Relaxed structures from a DFT study of randomly placed interstitial O atoms in TaSi2 (P6222); 5.8 per 100 lattice sites

They can include metastable forms, forms that only their symmetry keeps from distorting, and reference structures, such as a clean host or a free molecule. Many lattices were held, and may come from another functional. Learned potentials proposed many of the starting structures, and made any amorphous part.

A periodic cell (11 O, 126 Si and 63 Ta atoms), relaxed in PBEsol with the lattice free:
200
Lattice="-12.051 4.1655 -0.0052 2.4063 4.1703 -13.3085 -7.2415 -12.5193 -6.6607" pbc="T T T"
Ta -10.9 -6.309 -18.878
Ta -6.053 -6.29 -18.856
Si -15.78 -3.546 -18.88
Si -13.262 -4.872 -18.766
O -6.831 -3.094 -17.897
O -7.826 -5.198 -17.763
Si -12.093 -5.478 -16.791
Si -4.792 -7.065 -16.654
Ta -9.597 -4.116 -16.676
Si -9.721 -1.444 -16.651
Si -4.815 -1.324 -16.653
Ta -12.087 0.012 -16.657
Ta -7.234 -8.417 -16.621
Si -9.669 -7.051 -16.616
Ta -14.486 -4.167 -16.644
Ta -4.781 -4.2 -16.595
Si -12.05 -2.894 -16.58
Si -2.428 -2.818 -16.611
Si -14.483 -1.313 -16.575
Ta -7.164 0.025 -16.567
Si -6.977 -5.788 -16.401
Si -7.48 -2.573 -16.429
O -11.744 -5.449 -15.15
Si -5.852 0.74 -14.589
Si -15.738 -4.876 -14.451
Si -10.812 0.684 -14.477
Si -8.379 4.885 -14.534
Si -8.505 -9.036 -14.419
Si -10.796 -7.745 -14.383
Si -5.965 -7.74 -14.409
Ta -8.432 -6.305 -14.384
Ta -3.64 -6.247 -14.42
Si -6.031 -4.839 -14.38
Si -8.272 -3.6 -14.406
Si -3.55 -3.504 -14.403
Si -13.32 -3.412 -14.42
Ta -5.99 -2.198 -14.436
Ta -10.837 -2.104 -14.408
Ta -1.214 -2.075 -14.417
Si -13.316 -0.665 -14.422
Si -3.679 -0.658 -14.403
Si -8.517 -0.627 -14.412
Si -1.194 0.684 -14.424
Ta -8.497 2.112 -14.421
Ta -3.612 2.084 -14.415
Si -6.137 3.436 -14.394
Si -10.947 3.549 -14.444
Ta -13.374 -6.339 -14.297
Si -10.532 -4.712 -14.233
O -6.041 0.38 -12.938
Si -8.723 3.645 -12.48
Si -10.855 -0.558 -12.396
Si -15.655 -3.553 -12.293
Ta -8.367 -2.17 -12.263
Si -10.811 -9.039 -12.205
Si -5.971 -9.005 -12.221
Si -13.328 -7.746 -12.171
Si -8.507 -7.711 -12.216
Ta -10.835 -6.291 -12.157
Ta -6.03 -6.302 -12.21
Ta -15.641 -6.22 -12.244
Si -8.36 -4.898 -12.158
Si -13.149 -4.803 -12.246
Si -3.565 -4.834 -12.2
Si -6.062 -3.609 -12.204
Ta -13.294 -2.082 -12.196
Ta -3.63 -2.076 -12.201
Si -1.209 -0.648 -12.245
Si -13.31 0.647 -12.215
Si -8.551 0.648 -12.168
Si -3.557 0.699 -12.206
Ta -10.921 2.084 -12.249
Ta -1.221 2.081 -12.188
Si -3.581 3.492 -12.19
Si 1.235 3.482 -12.188
Si -1.272 4.802 -12.191
Si -10.971 4.864 -12.203
Si -6.065 4.926 -12.213
Ta -8.467 6.249 -12.211
Si -10.934 -3.476 -12.142
Ta -6.126 2.216 -12.051
Si -6.049 -1.04 -12.011
O -7.88 3.121 -11.075
O -10.554 -0.981 -10.783
Si -4.676 -7.022 -10.214
Si -14.168 -6.746 -10.137
Si -12.147 2.842 -10.099
Si -9.694 -9.692 -10.023
Ta -7.318 -8.439 -10.05
Ta -12.044 -8.333 -9.99
Si -9.611 -7.039 -10.033
Si -7.188 -5.552 -9.966
Si -16.919 -5.467 -9.98
Si -11.986 -5.447 -9.982
Ta -14.441 -4.17 -10.012
Ta -9.606 -4.183 -9.995
Ta -4.8 -4.146 -9.985
Si -7.161 -2.918 -9.992
Si -2.441 -2.843 -9.994
Si -14.489 -1.323 -9.985
Ta -2.413 -0.005 -9.981
Si -4.794 1.264 -10.012
Si 0.002 1.285 -9.964
Si -9.677 1.403 -9.971
Si -2.418 2.836 -9.971
Ta -4.829 4.12 -9.981
Ta -9.635 4.154 -10.03
Si -7.179 5.584 -9.965
Si -9.644 6.979 -9.989
Si -7.357 -11.219 -9.904
Si -12.093 -2.818 -9.944
Si -4.772 -1.335 -9.922
Ta -7.253 -0.04 -9.903
Ta -12.13 0.065 -9.938
Si -9.335 -1.6 -9.788
Si -6.988 2.652 -9.67
O -15.272 -7.603 -9.164
O -5.135 -7.059 -8.589
Si -10.881 3.165 -8.067
Ta -10.868 -10.474 -7.798
Si -13.183 -9.084 -7.794
Si -8.609 -9.073 -7.812
Si -10.733 -7.655 -7.831
Ta -8.44 -6.258 -7.802
Si -10.882 -4.858 -7.845
Si -13.167 -3.5 -7.769
Si -8.348 -3.529 -7.757
Si -3.581 -3.477 -7.759
Ta -6.03 -2.079 -7.757
Ta -1.207 -2.068 -7.799
Si -13.31 -0.612 -7.776
Si -10.767 0.6 -7.767
Si -1.227 0.687 -7.763
Ta -3.618 2.059 -7.764
Si -8.358 4.782 -7.793
Ta -10.81 6.204 -7.786
Ta -6.151 -10.4 -7.741
Si -15.929 -7.195 -7.676
Ta -13.13 -6.224 -7.703
Si -15.509 -4.76 -7.704
Si -6.067 -4.798 -7.74
Ta -10.863 -2.096 -7.722
Ta -15.557 -1.995 -7.683
Si -3.656 -0.669 -7.737
Si -8.482 -0.633 -7.703
Si -5.942 0.637 -7.73
Ta -8.424 2.049 -7.71
Si -6.026 3.54 -7.668
Si -6.302 -7.793 -7.636
O -15.651 -8.739 -7.127
O -10.773 4.179 -6.714
Si -11.187 -8.941 -5.811
Si -8.133 -7.793 -5.737
Si -10.785 -3.608 -5.744
Si -13.398 -7.67 -5.557
Ta -10.905 -6.257 -5.624
Si -8.381 -4.8 -5.56
Si -6.082 -3.498 -5.552
Ta -8.413 -2.074 -5.57
Ta -13.374 -2.021 -5.625
Si -1.238 -0.673 -5.556
Si -13.325 0.699 -5.577
Ta -10.843 2.127 -5.554
Si -5.886 -9.044 -5.482
Ta -6.013 -6.236 -5.511
Si -13.174 -4.779 -5.527
Si -3.582 -4.762 -5.531
Si -15.769 -3.451 -5.545
Ta -3.637 -2.069 -5.54
Si -5.989 -0.673 -5.532
Si -10.793 -0.648 -5.533
Si -8.491 0.661 -5.517
Si -3.685 0.663 -5.538
Ta -6.021 2.064 -5.53
Ta -1.222 2.082 -5.535
Si -8.356 3.52 -5.502
Ta -15.589 -6.128 -5.411
Si -10.916 5.125 -5.308
O -11.206 -3.242 -4.142
Si -7.188 -2.8 -3.4
Si -14.572 -1.263 -3.375
Ta -12.089 0.056 -3.372
Si -9.673 1.316 -3.399
Si -12.126 2.856 -3.365
Ta -9.77 4.09 -3.38
Ta -4.847 -4.145 -3.319
Si -2.444 -2.814 -3.33
Si -9.623 -1.316 -3.323
Si -4.83 -1.331 -3.325
Ta -7.247 -0.002 -3.312
Ta -2.453 -0.01 -3.319
Si -4.837 1.301 -3.331
Si -7.211 2.703 -3.34
Si -12.386 -2.513 -3.194
Ta -8.429 1.905 -1.246
Si -10.992 3.475 -1.156
Ta -1.252 -2.076 -1.12
Si -3.681 -0.683 -1.097
Si -5.97 0.614 -1.113
Si -1.212 0.627 -1.07

A periodic cell (11 O, 126 Si and 63 Ta atoms), relaxed in PBEsol with the lattice free:
200
Lattice="-2.3964 4.1959 13.3123 12.0918 -4.1456 6.6603 7.2667 12.5243 0.0341" pbc="T T T"
Si 1.443 0.614 1.01
Si 3.658 4.839 1.106
Si 6.08 8.991 1.108
Si 4.812 -1.326 3.276
Ta 2.473 -0.052 3.336
Si 2.446 2.86 3.34
Si 7.274 2.871 3.325
Si 2.469 5.521 3.277
Si 7.301 5.522 3.34
Si 4.966 6.998 3.336
Si 9.681 7.007 3.327
Ta 7.314 8.344 3.343
Si 4.972 9.66 3.333
Si 9.689 9.667 3.339
Si 7.318 11.195 3.349
Si -0.078 1.223 3.444
Si 4.844 1.309 3.367
Ta 4.86 4.173 3.355
Si 6.041 -1.025 5.356
Si 10.682 -0.684 5.395
Si 15.7 7.499 5.42
Ta 8.44 -2.111 5.499
Si 3.563 0.711 5.544
Si 8.55 0.685 5.538
Ta 1.182 2.084 5.487
Ta 10.896 2.132 5.515
Ta 6.032 2.205 5.469
Si 8.409 3.522 5.539
Si 13.234 3.482 5.498
Si 10.987 4.847 5.532
Si 6.147 4.878 5.516
Si 1.309 4.973 5.509
Ta 3.645 6.278 5.473
Ta 13.317 6.255 5.511
Si 10.816 7.658 5.463
Ta 10.877 10.461 5.546
Si 3.524 3.542 5.552
Ta 8.485 6.287 5.569
Si 6.004 7.716 5.577
Si 13.334 8.933 5.557
Si 8.515 9.029 5.554
Si 3.769 9.056 5.575
Ta 6.088 10.453 5.585
Si 8.428 11.871 5.561
Si 6.089 13.199 5.665
O 6.094 0.337 6.358
O 11.174 -0.698 7.056
Si 15.374 8.751 7.41
Si 0.941 3.599 7.583
Si 13.641 4.708 7.594
Si 3.256 7.796 7.648
Si 10.788 8.935 7.61
Si 8.321 -0.601 7.716
Ta 3.697 2.092 7.712
Ta 13.352 2.093 7.705
Si 6.047 3.538 7.669
Si 10.782 3.533 7.713
Si 3.674 4.892 7.727
Ta 6.146 6.244 7.699
Ta 10.783 6.276 7.677
Ta 8.384 10.475 7.737
Si 13.55 -0.564 7.81
Si 10.906 0.849 7.832
Ta 8.504 2.108 7.763
Si 15.941 3.462 7.774
Si 8.396 4.853 7.768
Ta 15.763 6.2 7.766
Si 18.083 7.571 7.793
Si 8.508 7.725 7.781
Si 13.224 7.685 7.788
Si 6.095 9.11 7.806
Ta 13.195 10.359 7.816
Ta 3.674 10.474 7.826
Si 6.102 11.879 7.805
Si 10.93 11.863 7.791
Si 8.408 13.154 7.765
Ta 6.031 14.615 7.828
Ta 10.299 -2.359 7.918
Ta 1.175 6.125 7.908
Si 5.858 0.689 8.012
O 12.309 -2.548 8.41
O 12.431 5.363 8.592
O 4.528 7.155 8.584
O 2.017 2.845 8.656
O 15.845 9.412 8.94
O 10.582 9.055 9.327
Si 11.732 2.654 9.771
Si 7.114 2.876 9.758
Si 9.569 6.891 9.95
Ta 7.231 -0.007 10.034
Ta 4.853 4.171 10.015
Ta 9.64 4.237 9.983
Ta 14.815 4.185 9.96
Si 2.484 5.502 10.008
Si 7.214 5.525 10.014
Si 14.589 6.969 10.004
Ta 7.281 8.385 10.023
Si 4.865 9.708 10.018
Si 7.221 11.285 9.995
Ta 9.693 12.529 10.034
Ta 4.866 12.576 10.028
Si 7.291 13.906 10.021
Si 9.754 -1.131 10.14
Ta 12.124 0.145 10.074
Si 9.554 1.333 10.076
Si 4.754 1.421 10.092
Ta -0.064 4.313 10.085
Ta 2.402 8.494 10.122
Si 14.503 9.858 10.117
Si 12.112 11.226 10.063
Si 11.835 5.652 10.161
Si 4.963 7.118 10.222
Ta 17.051 8.231 10.158
Ta 12.333 8.394 10.163
Si 9.419 9.967 10.156
Si 2.544 2.953 10.26
O 12.846 3.842 10.302
O 7.628 2.941 11.379
Si 13.168 3.591 12.042
Si -1.284 3.507 12.214
Si 1.322 4.874 12.225
Si 6.039 4.966 12.24
Ta 3.659 6.311 12.241
Ta 8.466 6.296 12.238
Ta 13.284 6.451 12.191
Si 1.203 7.689 12.244
Si 10.827 7.763 12.238
Si 3.743 9.05 12.246
Ta 6.095 10.47 12.226
Si 3.651 11.859 12.227
Si 6.144 13.223 12.226
Si 10.849 -0.61 12.263
Si 8.496 0.659 12.304
Ta 5.975 2.079 12.296
Ta 10.88 2.113 12.266
Si 3.668 3.593 12.332
Si 11.016 4.856 12.303
Si 15.661 7.733 12.271
Si 6.084 7.757 12.319
Si 8.542 9.036 12.255
Si 13.439 9.116 12.316
Ta 10.892 10.492 12.291
Ta 15.785 10.483 12.302
Si 8.428 11.908 12.253
Si 13.237 11.912 12.277
Si 10.927 13.201 12.275
Ta 8.489 14.647 12.252
Si 8.728 3.683 12.437
O 13.486 3.898 13.731
Ta 3.664 2.116 14.436
Si 1.345 3.519 14.416
Si 6.146 3.571 14.413
Ta 1.286 6.291 14.449
Ta 10.887 6.31 14.446
Si 13.379 7.843 14.437
Ta 3.731 10.454 14.428
Ta 8.497 10.47 14.441
Si 6.156 11.889 14.43
Ta 6.09 14.648 14.45
Si 8.521 -0.637 14.467
Si 5.997 0.682 14.454
Si 10.762 0.717 14.504
Ta 8.473 2.119 14.489
Si 10.846 3.487 14.494
Si 3.608 4.9 14.47
Si 8.401 4.924 14.514
Ta 6.087 6.31 14.47
Si 3.736 7.723 14.453
Si 8.541 7.728 14.461
Si 6.051 9.07 14.46
Si 10.85 9.054 14.461
Si 15.701 9.07 14.491
Ta 13.333 10.5 14.489
Si 10.956 11.882 14.458
Si 8.449 13.219 14.451
Si 13.304 5.36 14.658
Si 7.208 2.851 16.586
Ta 4.882 4.195 16.601
Si 9.694 7.062 16.635
Si 9.697 9.706 16.638
Si 12.08 11.201 16.639
Ta 9.702 12.547 16.638
Si 9.641 1.386 16.684
Si 12.148 2.979 16.659
Ta 9.682 4.225 16.694
Si 7.266 5.551 16.673
Si 12.041 5.567 16.724
Si 14.561 7.114 16.696
Ta 7.288 8.372 16.659
Ta 12.122 8.383 16.659
Si 14.543 9.736 16.67
Si 16.958 11.256 16.69
Ta 14.539 12.563 16.684
Si 12.11 13.854 16.651
Ta 11.038 2.092 18.768
Si 13.423 9.004 18.847
Si 8.537 0.737 18.891
Si 10.967 4.854 18.893
Ta 13.36 6.285 18.855
Ta 15.765 10.444 18.863

A periodic cell (11 O, 126 Si and 63 Ta atoms), relaxed in PBEsol with the lattice free:
200
Lattice="-4.8125 -0.0386 13.3284 12.0246 -4.1794 6.6742 7.225 12.5132 -0.0346" pbc="T T T"
Si 5.96 8.915 0.912
Si 1.163 0.65 1.073
Ta 3.591 2.099 1.096
Si 3.554 4.83 1.085
O 3.86 -1.035 2.493
Si 5.103 9.78 3.009
Ta 7.122 8.177 3.153
Si 9.869 9.98 3.161
Si 7.189 11.27 3.24
Si -0.031 1.353 3.273
Si 4.8 1.449 3.341
Si 7.214 2.794 3.308
Si 2.4 2.861 3.299
Ta 4.814 4.161 3.294
Si 7.226 5.434 3.309
Si 2.426 5.495 3.298
Si 9.647 6.836 3.284
Si 4.825 6.913 3.345
Ta 12.036 8.316 3.326
Ta 7.201 -0.009 3.352
Ta 2.31 0.093 3.363
Si 5.149 -1.568 3.536
O 8.633 9.218 4.05
O 4.17 9.451 4.406
Si 1.247 4.903 5.422
Si 1.087 -0.692 5.516
Si 3.683 0.603 5.504
Si 8.498 0.61 5.498
Si -1.161 0.669 5.505
Ta 1.206 2.065 5.48
Si 3.544 3.494 5.505
Si 8.377 3.476 5.488
Si 6.05 4.83 5.506
Si 10.89 4.819 5.503
Ta 3.602 6.232 5.549
Ta 8.431 6.197 5.53
Ta 13.231 6.243 5.544
Si 6.06 7.638 5.528
Si 10.768 7.64 5.492
Ta 5.929 10.424 5.475
Ta 8.429 -2.118 5.579
Si 10.809 -0.677 5.582
Si 6 -0.644 5.601
Ta 6.02 2.085 5.551
Ta 10.813 2.063 5.574
Si 13.163 3.524 5.644
Si 15.62 7.693 5.556
Si 13.313 8.964 5.554
Ta 10.937 10.391 5.594
Si 8.526 8.835 5.698
Si 3.395 8.836 5.794
Si 1.147 3.611 7.472
Ta 8.3 2.018 7.602
Ta 8.422 10.429 7.649
Si 5.998 11.869 7.606
Ta 10.813 -2.117 7.743
Si 3.68 -0.667 7.714
Si 5.975 0.619 7.72
Si 10.831 0.572 7.707
Si 1.14 0.669 7.708
Ta 3.683 2.027 7.664
Ta -1.264 2.054 7.737
Si 6.051 3.552 7.695
Si 11.036 3.58 7.684
Si 3.507 4.788 7.748
Si 8.356 4.785 7.724
Ta 1.192 6.242 7.729
Ta 6.019 6.245 7.739
Ta 10.85 6.221 7.741
Si 18.079 7.696 7.708
Si 10.796 8.943 7.723
Si 5.914 8.984 7.674
Si 15.57 8.994 7.744
Ta 6.006 -2.103 7.767
Si 8.501 -0.682 7.778
Si 13.271 -0.683 7.759
Ta 13.252 2.09 7.806
Si 13.22 4.865 7.816
Ta 15.617 6.256 7.767
Si 3.7 7.578 7.835
Si 8.51 7.606 7.827
Si 13.293 7.665 7.768
Ta 3.608 10.42 7.751
Si 15.739 3.422 7.864
O 9.629 2.349 9.106
O 1.46 3.159 9.068
Si 7.107 11.232 9.688
Si 6.919 2.574 9.79
Si 9.889 9.917 9.809
Ta -2.437 -0.026 9.933
Ta 2.482 0.024 9.879
Si 4.845 1.22 9.862
Ta 4.799 4.159 9.935
Ta 9.757 4.27 9.937
Si 7.236 5.593 9.928
Ta 7.108 8.24 9.858
Ta 2.392 8.294 9.946
Ta 16.834 8.361 9.943
Si 4.85 9.656 9.928
Si 7.22 -2.858 9.99
Si 9.605 -1.424 9.953
Si 4.873 -1.33 10.023
Ta 7.232 -0.055 9.973
Ta 12.019 -0.025 9.951
Si -0.022 1.264 9.973
Si 12.081 2.861 10.008
Ta -0.07 4.197 10.031
Ta 14.462 4.165 9.999
Si 12.084 5.525 10.002
Si 2.409 5.571 9.972
Si 9.69 6.936 9.967
Si 4.81 6.952 10.002
Si 14.434 7.03 9.973
Ta 12.033 8.364 9.98
Si 2.662 2.644 10.125
Si 9.678 1.066 10.201
O 8.191 3.184 10.73
O 8.648 9.253 10.762
O 7.473 11.182 11.352
Si 3.694 0.911 11.954
Si -1.259 0.779 12.107
Si 6.143 4.848 12.057
Si 1.223 7.519 12.15
Si 3.634 8.935 12.136
Si 3.546 11.818 12.14
Ta 8.416 -2.091 12.207
Si 6.041 -0.703 12.228
Si 10.785 -0.696 12.192
Ta 1.169 2.046 12.226
Ta 5.95 2.004 12.207
Si -1.27 3.478 12.209
Si 3.558 3.528 12.238
Si 13.16 3.473 12.172
Si 1.27 4.774 12.177
Si 10.875 4.794 12.209
Ta 3.613 6.197 12.207
Ta 8.46 6.212 12.186
Ta 13.231 6.257 12.205
Si 5.993 7.67 12.184
Si 10.801 7.668 12.177
Si 15.586 7.685 12.182
Si 13.316 8.98 12.191
Ta 3.744 -2.106 12.301
Si 1.466 -0.62 12.333
Si 8.424 0.661 12.258
Ta 10.874 2.063 12.279
Ta 5.868 10.33 12.272
Si 8.381 3.563 12.395
Si 8.535 8.825 12.403
O 3.453 -0.052 13.344
Si 5.786 3.613 14.129
Si -1.143 -0.548 14.176
Si 13.211 4.759 14.343
Ta 3.537 10.386 14.309
Si 8.352 -3.522 14.411
Si 8.471 -0.694 14.449
Si 5.995 0.594 14.442
Si 10.764 0.605 14.431
Ta 3.563 2.007 14.414
Si 1.259 3.456 14.421
Si 3.532 4.786 14.446
Ta 1.231 6.189 14.414
Ta 6.035 6.191 14.378
Ta 10.829 6.203 14.4
Si 3.699 7.634 14.39
Si 13.309 7.643 14.412
Si 5.933 8.914 14.432
Si 10.8 8.903 14.4
Ta 8.515 10.285 14.43
Ta 6.006 -2.124 14.45
Si 1.071 0.634 14.492
Ta 8.401 2.06 14.462
Si 10.884 3.485 14.465
Si 8.411 4.869 14.496
Si 8.478 7.549 14.511
Si 3.698 -1.004 14.754
O 6.545 2.993 15.519
Si 12.25 5.591 16.393
Si 4.803 1.226 16.643
Si 9.629 1.259 16.644
Si 12.021 2.769 16.642
Ta 4.826 4.053 16.627
Si 14.448 6.972 16.629
Ta 12.065 8.321 16.625
Si 9.711 9.552 16.637
Si 7.229 -2.885 16.664
Si 9.62 -1.374 16.653
Ta 7.229 -0.072 16.687
Ta 9.605 4.1 16.663
Si 7.237 5.485 16.655
Si 9.669 6.948 16.676
Si 4.91 -1.415 16.784
Si 7.468 2.643 16.914
O 11.529 5.288 17.893
Ta 13.257 6.236 18.849
Si 6.066 -3.557 18.874
Ta 8.413 -2.124 18.872
Si 8.46 0.61 18.916
Ta 10.822 2.032 18.87
Si 10.585 4.632 19.132
